Relaxed structures: amorphous SiO2/HfO2 with an oxide layer of 75% Ag and 25% Eu

Each slab has the added oxide between SiO2 below and HfO2 above. Learned potentials melted, quenched and relaxed it. DFT then relaxed only its middle, for up to 12 steps.

A slab (Ag6Eu2Hf24O102Si24), relaxed in r2SCAN:
158
Lattice="10.5 0 0 0 10.5 0 0 0 29" pbc="T T F"
O 4.412 6.795 5.461
O 7.144 5.593 5.562
O 6.762 8.245 5.6
O 9.366 8.758 5.609
O 7.743 0.365 5.795
O 1.712 7.989 5.791
O 9.973 4.476 6.043
O 1.966 5.513 5.997
Si 6.051 6.814 5.976
Si 2.872 6.86 6.181
Si 7.913 9.271 6.189
O 7.751 3.126 6.34
Si 8.308 4.665 6.366
Si 0.274 8.526 6.429
O 5.55 1.588 6.471
Si 7.18 1.645 6.67
Si 0.908 4.649 6.903
O 0.64 10.018 6.92
O 3.124 0.401 7.021
O 1.903 3.441 7.426
Si 4.538 0.977 7.589
O 5.881 6.712 7.588
O 10.245 7.582 7.629
O 8.402 5.485 7.763
O 3.268 7.054 7.759
O 7.734 9.245 7.838
Si 1.796 0.036 7.891
O 4.245 4.676 7.964
O 7.498 1.3 8.248
O 0.429 5.288 8.335
Si 4.544 6.226 8.346
Si 3.195 3.532 8.438
Si 9.655 6.299 8.414
O 5.365 10.351 8.439
O 4.045 2.17 8.546
O 1.057 1.199 8.786
Si 6.973 10.341 8.797
O 2.264 9.379 8.937
O 2.696 3.967 9.922
O 4.495 6.362 9.942
O 9.276 6.403 9.988
O 9.635 0.766 10.324
Si 0.67 1.237 10.348
O 7.248 10.207 10.37
Si 2.24 9.242 10.546
O 6.84 5.694 10.581
O 1.295 7.943 10.817
O 0.742 2.711 10.996
O 1.583 0.132 11.133
Si 8.34 5.712 11.138
Si 5.369 5.844 11.207
Si 8.478 0.247 11.284
Si 1.783 3.932 11.252
O 3.644 8.977 11.305
O 8.673 4.199 11.645
O 1.102 5.386 11.585
O 4.957 4.4 11.806
Si 1.349 6.918 12.064
O 9.03 9.445 12.083
O 8.052 1.509 12.232
O 5.255 7.036 12.295
O 8.352 6.795 12.36
O 2.648 3.567 12.577
Si 4.05 8.083 12.639
Si 8.55 3.032 12.814
O 2.729 7.106 12.882
Si 9.141 8.079 12.946
Si 4.234 3.579 13.037
O 0.181 7.495 13.085
O 4.661 2.052 13.391
O 9.912 2.854 13.63
O 7.409 3.423 13.9
O 4.44 9.005 13.869
Ag 7.892 0.469 14.383
O 4.532 4.404 14.42
O 8.588 8.522 14.406
Ag 1.849 2.603 14.713
Eu 4.425 0.416 14.908
Ag 0.611 6.671 15.262
Ag 7.984 6.749 15.295
Hf 6.038 3.603 15.401
O 1.07 4.453 15.665
Eu 9.493 3.466 15.763
Ag 10.038 9.445 15.817
O 2.552 0.822 15.898
O 6.125 1.652 15.879
O 7.469 4.93 16.056
O 8.813 1.243 16.228
Ag 1.822 8.367 17.269
O 5.462 3.768 17.38
O 0.009 6.025 17.359
O 5.634 9.998 17.374
O 2.907 3.132 17.494
O 2.784 6.455 17.494
O 0.652 10.205 17.536
Hf 7.343 1.102 17.575
O 0.275 2.924 17.606
Hf 1.762 1.456 17.65
Hf 1.691 4.793 17.661
O 5.597 6.631 17.662
O 7.983 3.129 17.761
Hf 6.732 8.302 17.862
O 8.251 9.656 17.926
Hf 7.039 5.002 18.135
O 8.085 6.885 18.189
O 3.274 1.145 18.947
Hf 4.37 3.146 18.983
Hf 4.124 6.552 19.044
Hf 9.799 6.424 19.133
O 3.468 8.489 19.093
Hf 9.891 10.155 19.114
Hf 9.528 3.017 19.201
Hf 4.547 10.142 19.169
O 8.573 1.236 19.263
O 3.211 4.771 19.315
O 5.807 1.413 19.407
O 0.583 4.785 19.537
O 8.537 4.8 19.496
O 0.12 8.285 19.546
O 0.591 1.322 19.582
O 5.725 4.816 19.646
O 6.022 8.517 19.628
O 4.638 3.087 21.241
O 9.892 3.086 21.217
O 4.638 6.586 21.24
O 9.891 6.585 21.217
O 4.637 10.086 21.241
O 9.891 10.085 21.217
O 1.92 3.079 21.426
O 7.165 3.088 21.424
O 1.919 6.581 21.423
O 7.165 6.586 21.425
O 1.92 10.082 21.426
O 7.163 10.087 21.427
Hf 0.806 1.331 21.705
Hf 6.05 1.337 21.722
Hf 0.806 4.83 21.702
Hf 6.05 4.836 21.723
Hf 0.805 8.332 21.702
Hf 6.05 8.335 21.722
Hf 3.385 3.08 22.824
Hf 8.642 3.085 22.805
Hf 3.384 6.58 22.822
Hf 8.642 6.584 22.804
Hf 3.386 10.08 22.824
Hf 8.641 10.085 22.804
O 2.237 1.33 23.245
O 4.681 1.334 23.196
O 7.494 1.338 23.239
O 9.933 1.335 23.172
O 2.238 4.83 23.24
O 4.681 4.834 23.198
O 7.496 4.837 23.241
O 9.936 4.832 23.173
O 2.237 8.33 23.24
O 4.681 8.332 23.197
O 7.496 8.335 23.239
O 9.935 8.336 23.171

A slab (Ag6Eu2Hf24O102Si24), relaxed in r2SCAN:
158
Lattice="10.5 0 0 0 10.5 0 0 0 29" pbc="T T F"
O 4.008 6.889 5.354
O 0.987 2.714 5.491
O 1.86 5.415 5.48
O 1.375 8.033 5.537
O 0.278 0.039 5.684
O 5.607 4.732 5.724
O 6.736 7.254 5.738
O 9.162 8.438 5.891
Si 5.41 6.345 6.048
Si 2.464 6.873 5.95
O 5.872 1.86 6.074
Si 0.933 4.253 6.113
O 9.908 4.815 6.218
Si 0.179 8.973 6.19
Si 1.073 1.298 6.343
O 6.916 9.828 6.337
Si 6.163 3.413 6.541
Si 7.649 8.38 6.529
O 2.594 0.757 6.564
O 7.766 3.491 6.559
Si 6.219 0.589 7.071
Si 8.824 4.387 7.359
O 1.383 4.031 7.642
O 5.21 6.527 7.646
O 2.664 7.051 7.57
O 4.829 0.07 7.767
O 0.377 8.959 7.789
O 0.527 1.597 7.873
Si 3.307 0.58 8.019
O 5.564 3.476 8.042
O 8.032 5.595 8.039
O 7.77 8.082 8.139
O 7.292 1.156 8.184
Si 3.836 6.4 8.497
O 3.392 2.081 8.642
Si 0.557 3.048 8.621
O 9.531 3.603 8.599
O 3.46 4.846 8.62
Si 4.21 3.451 8.905
O 2.446 10.055 8.981
Si 7.881 6.802 9.106
Si 1.088 9.165 9.205
Si 7.692 1.438 9.761
O 9.21 7.105 9.927
O 4.119 7 9.953
O 1.047 3.304 10.124
O 6.694 6.504 10.138
O 1.248 7.794 10.075
O 10.491 9.931 10.074
O 9.246 1.523 10.246
O 4.566 3.387 10.455
O 6.587 1.566 10.828
Si 10.464 7.186 10.912
Si 5.345 6.718 11.019
Si 10.374 0.624 11.141
O 0.256 5.649 11.265
Si 1.09 4.289 11.435
Ag 3.585 0.307 11.624
O 1.355 1.081 11.584
O 2.616 4.736 11.647
Si 4.111 4.102 11.83
O 5.071 5.413 11.934
O 5.387 8.036 11.904
O 10.09 8.036 12.243
O 9.607 0.147 12.485
O 0.525 3.552 12.77
O 7.641 9.013 12.786
O 5.294 10.445 12.859
O 4.014 3.003 12.99
Si 6.022 9.019 13.039
Si 9.22 9.17 13.069
Ag 6.36 2.045 13.3
Ag 9.239 4.584 13.402
Eu 2.01 2.04 13.604
O 7.56 5.766 13.829
O 5.786 8.347 14.503
O 9.611 9.091 14.645
Si 6.672 5.035 14.956
O 5.087 5.189 14.953
O 1.594 0.461 15.088
O 7.252 3.492 15.176
Ag 1.14 8.397 15.197
Ag 8.627 7.224 15.339
O 2.914 7.296 15.643
O 2.717 2.848 15.68
Hf 4.465 8.474 15.923
O 4.201 10.344 15.925
Ag 9.858 0.469 16.029
Eu 3.227 5.032 16.029
O 7.171 5.662 16.471
Hf 2.788 1.076 16.563
O 9.742 2.465 16.965
Hf 8.08 3.533 17.034
O 6.927 2.136 17.731
O 9.725 4.861 17.695
O 5.299 7.958 17.695
O 1.958 4.85 17.944
O 4.534 5.084 17.9
O 1.496 1.475 18.086
O 4.078 1.479 18.233
Hf 0.652 3.353 18.239
O 2.711 9.215 18.223
Hf 6.227 6.087 18.27
O 9.923 9.179 18.517
O 7.393 4.55 18.849
O 7.803 7.105 19.105
Hf 5.859 1.549 19.197
Hf 1.134 8.542 19.332
Hf 4.172 8.445 19.378
Hf 3.315 4.982 19.498
Hf 9.116 5.372 19.496
O 7.173 10.376 19.483
O 2.628 7.042 19.596
Hf 8.363 8.905 19.627
Hf 2.71 1.262 19.762
O 2.312 3.224 19.839
O 10.162 3.625 19.935
O 5.131 3.243 20.044
O 5.156 6.706 19.983
O 10.357 6.954 20.01
O 4.617 10.359 20.032
O 1.319 10.306 20.217
O 3.79 1.597 21.623
O 9.041 1.6 21.612
O 3.79 5.096 21.623
O 9.044 5.102 21.609
O 3.787 8.603 21.624
O 9.04 8.61 21.609
O 1.072 1.601 21.815
O 6.318 1.598 21.817
O 1.073 5.098 21.811
O 6.318 5.101 21.809
O 1.07 8.602 21.816
O 6.316 8.601 21.81
Hf 5.205 3.349 22.104
Hf 10.458 3.349 22.094
Hf 5.204 6.85 22.104
Hf 10.46 6.85 22.093
Hf 5.202 10.35 22.107
Hf 10.456 10.352 22.097
Hf 2.542 1.597 23.209
Hf 7.796 1.599 23.2
Hf 2.541 5.095 23.207
Hf 7.795 5.101 23.194
Hf 2.54 8.599 23.21
Hf 7.793 8.601 23.195
O 1.394 3.35 23.631
O 3.838 3.345 23.579
O 6.649 3.353 23.625
O 9.089 3.351 23.565
O 1.397 6.847 23.625
O 3.839 6.848 23.58
O 6.65 6.852 23.623
O 9.091 6.853 23.562
O 3.838 10.348 23.585
O 6.648 10.348 23.628
O 1.394 10.351 23.63
O 9.089 10.352 23.572

A slab (Ag6Eu2Hf24O102Si24), relaxed in r2SCAN:
158
Lattice="10.5 0 0 0 10.5 0 0 0 29" pbc="T T F"
O 7.545 0.778 5.349
O 10.329 0.141 5.465
O 1.851 8.677 5.577
O 4.796 1.503 5.693
O 2.276 0.732 5.843
O 2.401 5.958 5.795
O 6.737 3.185 5.861
Si 8.825 0.057 6.077
Si 6.364 1.635 6.106
O 4.416 7.71 6.078
O 8.548 8.969 6.072
Si 2.773 7.508 6.23
Si 1.202 10.078 6.17
O 6.147 5.694 6.272
O 2.776 3.269 6.353
Si 3.366 1.736 6.46
O 0.393 4.509 6.809
Si 2.027 4.667 6.762
Si 6.69 4.343 6.973
O 9.346 6.672 7.013
Si 5.548 6.995 7.034
Si 8.456 7.984 7.338
O 8.212 4.478 7.516
O 6.854 7.806 7.546
O 8.913 0.657 7.609
Si 9.656 5.201 7.624
O 6.475 1.238 7.688
O 2.497 7.604 7.83
O 0.888 9.844 7.761
O 3.584 1.217 7.975
O 5.593 3.934 8.115
O 2.55 5.073 8.251
O 4.798 6.534 8.394
O 9.142 8.653 8.642
Si 7.773 1.135 8.671
Si 3.217 6.475 8.74
Si 0.05 9.358 9.063
O 10.115 5.268 9.172
O 8.44 2.477 9.292
Si 3.803 1.042 9.548
Si 5.512 3.436 9.707
O 7.389 0.097 9.812
O 5.208 1.856 9.902
O 0.895 8.306 9.898
O 3.926 10.034 10.004
O 10.174 0.04 10.131
O 4.18 4.214 10.215
O 2.7 1.935 10.343
O 2.89 6.792 10.321
O 1.416 4.065 10.601
Si 0.094 4.953 10.664
Eu 5.882 9.426 10.733
Si 8.341 2.92 10.84
O 6.808 3.629 10.765
Si 2.874 3.468 10.873
Si 1.569 7.463 11.063
O 9.339 4.125 11.311
O 0.499 6.291 11.479
O 7.055 7.668 11.569
Si 9.661 0.216 11.673
O 8.785 1.637 11.766
Ag 6.936 5.567 12.236
O 8.888 9.438 12.299
O 3.192 3.464 12.437
O 1.875 8.385 12.358
O 0.533 0.275 12.579
Si 7.59 8.57 12.825
O 6.378 9.682 12.922
O 2.978 0.228 13.19
Si 1.684 9.759 13.23
Hf 2.442 2.113 13.588
O 0.734 2.763 14.211
Ag 9.481 3.89 14.152
O 7.811 7.744 14.178
O 7.751 5.059 14.266
Ag 6.143 0.219 14.707
O 1.33 9.471 14.792
O 3.192 2.71 15.247
Si 7.906 6.419 15.189
O 9.315 6.461 15.933
Ag 5.159 8.232 16.001
Ag 7.498 3.242 16.077
O 1.243 5.157 16.079
Hf 1.254 3.214 16.209
O 6.649 6.445 16.23
O 3.147 0.165 16.333
Si 1.604 10.197 16.258
O 6.053 1.398 16.401
O 0.635 1.031 16.462
Hf 4.124 1.823 16.917
Ag 3.083 6.008 16.978
Hf 10.16 5.615 17.546
O 1.075 9.35 17.534
O 10.451 3.582 17.657
O 5.219 3.881 17.681
O 5.531 9.501 17.741
O 8.547 1.694 17.783
O 2.472 2.79 17.784
O 8.238 4.735 17.918
O 8.441 9.743 17.993
Hf 6.326 5.615 18.129
Hf 10.122 0.426 18.255
Hf 6.79 0.547 18.266
O 4.577 6.781 18.313
O 4.703 1.352 18.734
O 1.451 5.657 18.7
O 9.799 7.179 18.759
Hf 8.697 3.149 19.311
O 6.898 7.203 19.26
Hf 1.436 3.682 19.411
Eu 1.458 7.949 19.38
Hf 5.091 8.457 19.364
O 10.474 1.919 19.515
Hf 8.47 8.409 19.505
O 6.952 2.042 19.638
Hf 5.13 3.117 19.587
O 6.599 4.537 19.921
O 3.308 9.176 19.867
O 10.235 9.607 19.906
O 3.331 4.095 20.014
O 10.124 4.471 20.021
O 6.742 9.727 19.974
O 1.51 3.179 21.605
O 5.011 3.179 21.602
O 8.513 3.181 21.6
O 1.503 8.431 21.598
O 5.012 8.429 21.598
O 8.522 8.431 21.598
O 1.51 0.458 21.792
O 5.011 0.454 21.793
O 8.513 0.457 21.789
O 1.508 5.705 21.794
O 5.01 5.704 21.794
O 8.511 5.707 21.789
Hf 3.258 4.59 22.087
Hf 6.761 4.591 22.084
Hf 10.259 4.588 22.085
Hf 3.258 9.843 22.081
Hf 6.764 9.842 22.079
Hf 10.261 9.838 22.083
Hf 1.51 1.924 23.187
Hf 5.011 1.926 23.184
Hf 8.513 1.924 23.183
Hf 1.508 7.178 23.182
Hf 5.011 7.176 23.181
Hf 8.512 7.176 23.18
O 3.257 8.47 23.549
O 6.763 8.469 23.549
O 3.26 0.778 23.608
O 6.762 0.777 23.607
O 10.261 0.773 23.61
O 3.261 3.219 23.56
O 6.762 3.219 23.555
O 10.257 3.216 23.559
O 3.259 6.03 23.609
O 6.761 6.029 23.608
O 10.258 6.025 23.61
O 10.261 8.468 23.56

A slab (Ag6Eu2Hf24O102Si24), relaxed in r2SCAN:
158
Lattice="10.5 0 0 0 10.5 0 0 0 29" pbc="T T F"
O 6.318 6.711 5.434
O 3.939 5.173 5.457
O 8.316 8.392 5.613
O 1.421 1.264 5.688
O 9.181 1.003 5.754
O 1.202 4.577 5.753
O 3.978 0.631 5.889
O 5.67 9.144 5.921
O 0.269 9.429 5.889
O 8.992 4.563 5.951
O 10.44 6.802 5.96
O 6.534 1.057 6.113
Si 5.37 5.598 6.126
Si 6.825 8.054 6.196
Si 0.126 0.5 6.272
O 6.305 4.277 6.282
Si 2.709 4.539 6.345
Si 9.786 8.22 6.319
Si 10.389 5.257 6.433
Si 5.329 0.082 6.563
Si 2.78 1.459 6.557
O 3.137 3.019 6.642
Si 7.97 1.132 6.836
Si 7.769 4.099 6.941
O 8.038 2.604 7.471
O 4.993 6.322 7.526
O 2.613 5.385 7.729
O 7.034 8.044 7.824
O 0.086 0.824 7.884
O 9.595 8.329 7.935
O 8.042 10.459 7.948
O 2.591 0.856 8.058
O 10.423 5.112 8.068
O 5.168 0.045 8.186
O 7.86 4.992 8.29
Si 8.206 8.943 8.513
Si 3.793 6.082 8.57
Si 1.27 0.757 8.985
Si 9.235 4.966 9.16
O 3.274 7.49 9.342
O 1.533 9.692 9.488
O 4.306 2.146 9.611
O 4.269 4.921 9.587
Si 4.93 0.639 9.664
O 8.219 8.689 10.086
O 0.907 1.733 10.191
Si 2.797 8.888 10.172
O 4 9.991 10.33
O 6.35 0.716 10.429
Si 4.244 3.555 10.474
O 9.504 4.978 10.662
O 8.958 1.065 10.846
Ag 1.103 4.444 11.185
O 5.632 3.526 11.272
Si 7.52 0.765 11.543
Si 10.429 1.38 11.498
O 3.01 3.573 11.482
Si 8.132 8.421 11.699
O 2.344 8.639 11.718
O 7.063 7.226 11.989
O 0.5 0.016 12.144
O 9.556 8.011 12.348
O 7.594 9.836 12.302
O 10.392 2.63 12.465
O 7.236 1.954 12.606
Si 6.32 3.306 12.7
Ag 3.126 1.855 12.752
O 7.343 4.579 12.757
Si 1.62 9.573 12.872
Si 7.143 6.167 13.234
O 2.546 0.04 13.806
Eu 9.571 4.146 13.885
O 8.628 6.312 13.867
Si 9.966 7.41 13.874
O 0.914 8.556 13.924
O 5.361 3.203 13.983
O 0.47 6.079 14.186
O 5.967 6.234 14.286
Ag 1.62 1.708 15.002
Ag 6.046 1.438 15.147
O 0.767 3.625 15.176
O 9.496 8.196 15.24
O 7.999 3.883 15.525
Eu 5.682 4.699 15.785
Hf 1.469 5.346 15.921
O 3.274 4.395 16.029
O 7.571 0.46 16.085
O 2.296 7.311 16.072
Hf 0.789 8.766 16.091
Ag 3.707 0.658 16.938
Ag 8.065 7.972 16.888
O 10.287 5.231 17.149
Hf 8.7 4.031 17.326
O 10.059 9.975 17.294
O 9.944 2.329 17.41
O 4.971 2.699 17.428
O 4.612 9.066 17.512
Hf 8.551 0.77 17.633
O 4.636 5.982 17.625
O 0.213 7.61 17.563
O 2.025 9.502 17.628
O 7.147 5.179 17.814
Hf 3.209 7.665 17.909
Hf 3.503 4.04 17.999
O 2.109 5.521 18.108
O 7.69 2.627 18.43
O 2.22 2.646 18.554
O 6.967 7.796 18.765
O 7.061 0.318 18.933
Hf 0.398 6.167 19.011
Hf 5.903 2.164 19.148
Hf 0.41 2.454 19.146
Hf 5.965 6.116 19.113
Hf 0.472 9.193 19.053
Hf 5.722 9.353 19.11
O 1.857 7.692 19.448
O 9.992 4.225 19.547
O 4.63 0.648 19.636
O 10.093 0.635 19.594
O 4.847 4.122 19.605
O 4.551 7.619 19.663
O 9.727 7.706 19.718
O 0.57 2.404 21.26
O 5.821 2.405 21.262
O 0.571 5.914 21.258
O 5.821 5.91 21.261
O 0.572 9.412 21.259
O 5.821 9.411 21.261
O 3.293 2.415 21.455
O 8.543 2.416 21.455
O 3.294 5.914 21.456
O 8.542 5.914 21.454
O 3.293 9.413 21.454
O 8.545 9.413 21.455
Hf 4.409 0.664 21.744
Hf 9.659 0.664 21.742
Hf 4.408 4.165 21.748
Hf 9.656 4.166 21.744
Hf 4.408 7.665 21.745
Hf 9.659 7.664 21.742
Hf 1.823 2.411 22.844
Hf 7.073 2.412 22.846
Hf 1.822 5.913 22.844
Hf 7.073 5.913 22.846
Hf 1.823 9.412 22.844
Hf 7.075 9.412 22.845
O 0.529 0.664 23.216
O 5.781 0.664 23.217
O 0.53 4.165 23.213
O 5.78 4.163 23.219
O 0.529 7.665 23.216
O 5.78 7.667 23.217
O 2.97 0.663 23.268
O 8.222 0.663 23.268
O 2.971 4.163 23.272
O 8.221 4.165 23.271
O 2.971 7.663 23.269
O 8.222 7.662 23.27

A slab (Ag6Eu2Hf24O102Si24), relaxed in r2SCAN:
158
Lattice="10.5 0 0 0 10.5 0 0 0 29" pbc="T T F"
O 1.486 5.811 5.364
O 2.027 2.975 5.62
O 1.448 0.438 5.658
O 0.643 8.482 5.721
O 9.312 0.175 6.039
O 3.98 1.221 6.036
O 10.128 4.132 6.117
Si 1.259 4.335 6.078
O 6.756 0.891 6.201
Si 1.515 7.2 6.274
O 5.111 9.277 6.282
Si 0.287 9.986 6.28
Si 2.407 1.551 6.354
O 3.102 7.544 6.487
Si 5.26 0.381 6.606
Si 8.188 0.898 7.013
Si 4.492 8.036 7.165
O 8.543 2.497 7.34
O 7.865 5.227 7.294
Si 9.067 4.085 7.373
O 5.612 6.841 7.361
O 1.867 4.511 7.581
O 0.76 6.857 7.68
O 0.387 9.993 7.904
O 2.063 1.444 7.984
O 5.217 0.581 8.207
Si 6.961 6.324 8.159
O 8.077 10.421 8.358
Si 0.943 5.465 8.501
O 10.018 4.666 8.624
O 7.754 7.709 8.592
O 4.125 8.691 8.622
Si 0.948 0.635 8.905
Si 7.769 9.157 9.315
Si 4.861 9.972 9.315
O 10.305 1.716 9.414
O 6.648 5.437 9.492
O 1.597 5.828 9.917
O 6.285 9.452 9.922
O 8.08 3.116 10.032
O 1.482 0.119 10.318
O 9.013 8.999 10.316
O 3.959 10.49 10.537
Ag 3.812 2.38 10.564
Si 7.015 4.242 10.556
Si 9.354 2.26 10.654
O 2.376 8.27 10.836
O 5.633 3.552 10.994
Si 1.652 6.853 11.217
Si 2.582 9.816 11.183
O 8.817 1.003 11.515
O 0.079 7.161 11.554
O 10.092 3.232 11.725
Si 9.323 8.174 11.68
Ag 1.77 3.796 11.797
Ag 4.231 4.926 11.939
O 7.715 4.951 11.864
O 7.926 7.457 12.053
O 2.529 6.134 12.326
O 2.617 10.187 12.724
O 9.681 9.324 12.755
Si 8.711 0.144 12.889
Si 7.263 6.229 12.879
O 7.151 10.163 12.969
Ag 5.503 2.368 13.091
O 5.718 6.24 13.248
Hf 9.238 4.076 13.483
O 7.625 2.864 13.601
O 0.699 4.688 13.746
O 4.809 9.43 14.027
O 8.299 5.819 14.095
Si 3.486 10.428 14.112
O 3.883 1.491 14.248
O 9.162 0.801 14.287
O 3.518 4.57 14.371
Si 6.407 9.665 14.351
Si 1.936 4.862 14.771
O 7.01 8.239 14.815
O 9.449 3.33 15.293
Eu 4.431 6.527 15.3
O 2.603 9.9 15.331
O 6.586 0.387 15.395
Hf 7.793 1.98 15.423
O 2.1 6.346 15.444
Ag 9.967 9.759 15.705
O 1.73 3.724 15.938
O 10.079 7.272 15.881
Hf 8.147 7.026 15.997
Eu 3.964 2.954 16.121
O 6.454 3.339 16.243
O 6.34 5.953 16.263
Hf 0.171 2.778 16.85
O 1.209 1.195 16.996
Hf 1.167 7.21 17.061
O 8.874 1.637 17.185
Si 6.806 4.663 17.171
O 3.983 4.991 17.178
O 8.397 5.125 17.319
Hf 2.43 10.227 17.294
O 3.945 1.102 17.396
O 3.177 8.151 17.383
O 7.883 8.308 17.423
O 0.736 9.111 17.529
O 0.375 6.205 18.49
O 0.137 3.54 18.574
O 6.22 4.464 18.634
O 6.429 1.627 18.682
O 5.583 7.028 18.998
Hf 8.266 1.461 19.076
Hf 4.389 4.969 19.139
Hf 9.438 5.017 19.209
Hf 4.045 8.251 19.235
Hf 7.158 8.312 19.198
O 5.559 9.648 19.219
Hf 4.65 1.144 19.26
O 3.76 3.069 19.541
Ag 10.495 8.802 19.473
O 3.041 10.134 19.497
O 8.369 3.276 19.806
O 3.123 6.53 19.77
O 8.288 6.679 19.792
O 8.233 10.056 19.752
O 4.387 1.368 21.379
O 9.633 1.378 21.367
O 4.391 4.871 21.377
O 9.635 4.875 21.371
O 4.391 8.363 21.382
O 9.638 8.372 21.372
O 1.86 1.363 21.563
O 7.106 1.378 21.571
O 1.86 4.863 21.565
O 7.108 4.88 21.576
O 1.864 8.362 21.57
O 7.109 8.375 21.574
Hf 2.976 3.115 21.856
Hf 8.222 3.128 21.856
Hf 2.978 6.611 21.86
Hf 8.224 6.627 21.86
Hf 2.977 10.114 21.861
Hf 8.221 10.127 21.854
Hf 0.386 1.366 22.951
Hf 5.638 1.373 22.965
Hf 0.388 4.864 22.954
Hf 5.637 4.873 22.967
Hf 0.389 8.364 22.956
Hf 5.639 8.371 22.969
O 4.344 3.123 23.334
O 9.594 3.123 23.327
O 4.341 6.615 23.342
O 9.592 6.622 23.333
O 4.34 10.12 23.34
O 9.591 10.127 23.325
O 1.536 3.112 23.378
O 6.787 3.124 23.387
O 1.533 6.611 23.379
O 6.786 6.627 23.392
O 1.531 10.113 23.378
O 6.783 10.125 23.384

A slab (Ag6Eu2Hf24O102Si24), relaxed in r2SCAN:
158
Lattice="10.5 0 0 0 10.5 0 0 0 29" pbc="T T F"
O 3.78 10.468 5.309
O 1.109 0.936 5.388
O 9.047 0.356 5.598
O 6.567 9.819 5.568
O 8.426 7.992 5.726
Si 2.573 0.771 6.069
Si 8.095 9.594 6.1
Si 10.237 1.318 6.223
O 10.096 2.97 6.233
O 6.473 6.124 6.225
Si 5.128 10.182 6.233
O 3.135 2.263 6.407
O 8.878 5.301 6.472
Si 7.968 6.648 6.582
O 5.051 3.951 6.752
O 5.435 1.147 6.915
O 4.681 8.892 7.118
Si 4.541 2.48 7.203
Si 9.962 4.317 7.195
Si 5.628 5.337 7.376
O 0.673 5.413 7.475
O 2.347 10.496 7.504
O 8.275 9.634 7.713
O 10.433 0.871 7.778
O 2.32 7.533 7.893
O 4.578 6.407 7.983
Si 3.906 7.888 8.132
O 7.896 7.128 8.151
Si 0.96 6.769 8.369
O 10.276 7.886 8.356
Si 1.273 0.52 8.609
O 9.624 3.639 8.642
O 6.603 4.826 8.574
Si 8.754 8.41 8.665
O 4.354 2.448 8.81
O 1.955 1.699 9.461
O 2.388 4.225 9.48
O 4.127 8.477 9.613
Si 3.096 2.787 9.772
O 0.623 10.116 9.829
O 9.001 1.21 9.891
O 1.144 6.391 9.945
Si 9.201 2.822 10.009
Si 6.897 4.777 10.189
O 8.775 8.988 10.184
O 7.821 3.487 10.425
Ag 5.813 7.533 10.508
Si 9.659 10.386 10.56
Si 2.087 5.286 10.685
O 7.517 6.196 10.659
Ag 2.556 8.563 11.033
O 5.696 4.433 11.195
O 3.58 2.917 11.311
O 10.221 2.979 11.256
O 3.514 5.613 11.395
Eu 9.217 6.94 11.9
Si 4.31 4.256 11.963
O 1.257 4.838 11.958
O 9.649 10.491 12.144
O 0.759 8.005 12.161
Si 0.018 3.96 12.531
O 9.381 5.031 12.869
O 8.483 8.382 13.248
O 4.345 4.005 13.538
Si 9.094 9.824 13.577
Si 1.032 8.358 13.677
O 3.905 0.847 13.944
O 0.51 3.322 13.927
Ag 2.247 2.128 13.957
O 2.495 8.989 13.989
O 8.154 0.306 14.377
O 0.071 9.559 14.368
Ag 8.545 2.318 14.539
Si 3.623 9.991 14.726
O 4.669 6.165 14.836
O 0.715 7.207 14.795
O 4.961 9.135 14.928
Ag 5.729 1.531 15.129
Si 4.542 4.586 15.107
O 8.673 4.187 15.466
Eu 0.114 5.013 15.549
O 5.87 3.984 15.786
O 3.203 4.177 15.994
Hf 5.114 7.57 16.12
O 2.809 10.284 16.16
Hf 1.259 8.735 16.304
O 2.95 7.687 16.442
O 7.059 7.314 16.474
Ag 8.166 0.13 16.873
Hf 7.538 3.556 16.971
O 6.549 1.85 17.25
O 0.84 4.296 17.51
O 0.694 10.24 17.528
O 9.109 2.365 17.559
O 9 5.901 17.681
O 4.556 5.998 17.706
Si 8.081 7.276 17.736
O 4.019 2.05 17.773
O 0.848 7.462 17.801
O 8.93 8.669 17.825
O 4.737 8.838 17.795
Hf 2.839 3.834 17.964
Hf 2.819 0.411 18.153
Hf 3.01 7.345 18.424
O 1.736 2.083 18.622
O 6.758 3.987 18.81
Hf 5.632 1.96 19.047
Hf 10.277 2.12 19.047
O 6.984 7.248 19.034
Hf 0.134 5.604 19.084
O 2.206 5.594 19.062
O 2.225 9.133 19.099
Hf 0.06 9.061 19.175
O 6.787 0.293 19.293
Hf 5.617 5.55 19.331
Hf 5.864 9.112 19.381
O 4.298 3.9 19.642
O 4.28 0.329 19.686
O 9.744 0.323 19.77
O 9.771 3.91 19.783
O 4.462 7.333 19.884
O 9.807 7.297 19.853
O 0.35 2.086 21.406
O 5.603 2.086 21.412
O 0.353 5.582 21.404
O 5.602 5.588 21.413
O 0.352 9.083 21.406
O 5.605 9.083 21.41
O 3.077 2.089 21.608
O 8.323 2.087 21.6
O 3.075 5.59 21.607
O 8.325 5.59 21.599
O 3.075 9.09 21.608
O 8.327 9.087 21.6
Hf 4.191 0.339 21.899
Hf 9.44 0.339 21.888
Hf 4.191 3.84 21.897
Hf 9.44 3.838 21.886
Hf 4.189 7.341 21.898
Hf 9.441 7.338 21.887
Hf 1.604 2.087 22.992
Hf 6.857 2.086 22.994
Hf 1.603 5.586 22.993
Hf 6.859 5.588 22.994
Hf 1.602 9.087 22.994
Hf 6.859 9.084 22.994
O 0.311 0.337 23.361
O 2.751 0.339 23.423
O 5.565 0.337 23.369
O 8.006 0.337 23.416
O 0.31 3.838 23.36
O 2.752 3.838 23.42
O 5.564 3.84 23.369
O 8.004 3.838 23.413
O 0.31 7.338 23.361
O 2.749 7.338 23.421
O 5.563 7.342 23.368
O 8.007 7.336 23.417
